Relaxed structures: I4/mmm In(110) on P-43m Cu3TaS4(100)

5 cells of In(110) on 2 of Cu3TaS4(100), with [1-13] along [011]; the film is strained by +4.2% and +3.2% in the plane and −5.7% along its normal. The learned potential PET-MAD placed the film on the substrate, for up to three pairs of terminations. DFT then relaxed up to 6 Å on each side of the interface, with the rest of the substrate held and the rest of the film rigid, and the same atoms of each slab alone.

The interface (Cu24In25S32Ta8), relaxed in r2SCAN+rVV10:
89
Lattice="5.4481 5.4481 0 -5.4481 5.4481 0 0 0 44.8" pbc="T T F"
Cu 2.723 2.725 6.668
S 1.382 1.383 7.831
S -1.34 4.108 7.826
S 1.344 6.791 7.822
S -1.38 9.514 7.829
Ta -2.722 2.724 9.01
Ta 2.726 2.725 9.2
Cu 0.003 2.796 9.16
Cu 2.644 5.447 9.16
Cu -2.652 5.451 9.159
Cu 0 8.092 9.161
S 4.034 6.858 10.404
S 1.412 9.481 10.405
S 1.392 4.053 10.52
S -1.396 6.84 10.521
Cu 2.724 8.171 11.812
Cu 2.723 2.724 11.89
S 1.391 1.391 13.239
S -1.391 4.057 13.239
S 4.057 4.057 13.239
S 1.391 6.839 13.239
Ta -2.724 2.724 14.572
Cu 0 2.724 14.572
Ta 2.724 2.724 14.572
Cu -2.724 5.448 14.572
Cu 2.724 5.448 14.572
Cu 0 8.172 14.572
S -1.391 1.391 15.905
S -4.057 4.057 15.905
S 1.391 4.057 15.905
S -1.391 6.839 15.905
Cu -2.724 2.724 17.296
Cu 2.724 2.724 17.296
S 1.391 1.391 18.687
S -1.391 4.057 18.687
S 4.057 4.057 18.687
S 1.391 6.839 18.687
Ta -2.724 2.724 20.02
Cu 0 2.724 20.02
Ta 2.724 2.724 20.02
Cu -2.724 5.448 20.02
Cu 2.724 5.448 20.02
Cu 0 8.172 20.02
S -1.391 1.391 21.353
S -4.057 4.057 21.353
S 1.391 4.057 21.353
S -1.391 6.839 21.353
Cu 2.724 2.724 22.75
Cu 2.723 8.172 22.72
S 1.387 1.412 24.119
S -1.413 4.066 24.08
S 1.41 6.831 24.082
S -1.388 9.484 24.12
Ta -2.724 2.724 25.426
Cu 0.004 2.786 25.393
Cu -2.733 5.447 25.401
Cu 2.73 5.448 25.401
Cu -0.004 8.113 25.395
Ta 2.723 2.724 25.491
S -1.365 1.407 26.733
S 1.367 4.114 26.713
S -1.366 6.78 26.71
S 1.368 9.488 26.739
Cu -2.723 2.724 28.311
In -0.697 4.131 29.398
In 0.691 6.787 29.41
In -3.881 5.27 29.592
In 3.872 5.652 29.572
In -2.644 8.151 29.596
In -2.714 2.728 31.513
In 0.356 1.994 31.905
In -0.315 8.947 31.953
In 1.773 4.982 32.095
In -1.722 5.912 32.104
In -0.511 3.802 34.312
In -3.78 4.892 34.312
In 3.847 5.981 34.312
In 0.578 7.071 34.312
In -2.69 8.16 34.312
In 0.58 1.617 36.514
In -2.689 2.707 36.514
In 1.669 4.886 36.514
In -1.6 5.976 36.514
In -0.51 9.245 36.514
In -0.51 3.801 38.717
In -3.779 4.89 38.717
In 3.849 5.98 38.717
In 0.58 7.069 38.717
In -2.689 8.159 38.717

The strained slab of I4/mmm In(110) alone (In25), relaxed in r2SCAN+rVV10:
25
Lattice="5.4481 5.4481 0 -5.4481 5.4481 0 0 0 22.4" pbc="T T F"
In 2.743 2.743 6.449
In -0.526 3.833 6.449
In -3.795 4.922 6.449
In 3.832 6.012 6.449
In 0.564 7.101 6.449
In 0.563 1.655 8.87
In -2.705 2.744 8.87
In 1.653 4.924 8.87
In -1.616 6.013 8.87
In -0.526 9.282 8.87
In 2.743 2.745 11.203
In -0.525 3.834 11.203
In -3.794 4.924 11.203
In 3.833 6.013 11.203
In 0.564 7.103 11.203
In 0.565 1.65 13.405
In -2.704 2.739 13.405
In 1.655 4.919 13.405
In -1.614 6.008 13.405
In -0.524 9.277 13.405
In -0.524 3.833 15.609
In -3.793 4.923 15.609
In 3.834 6.012 15.609
In 0.565 7.102 15.609
In -2.703 8.191 15.609
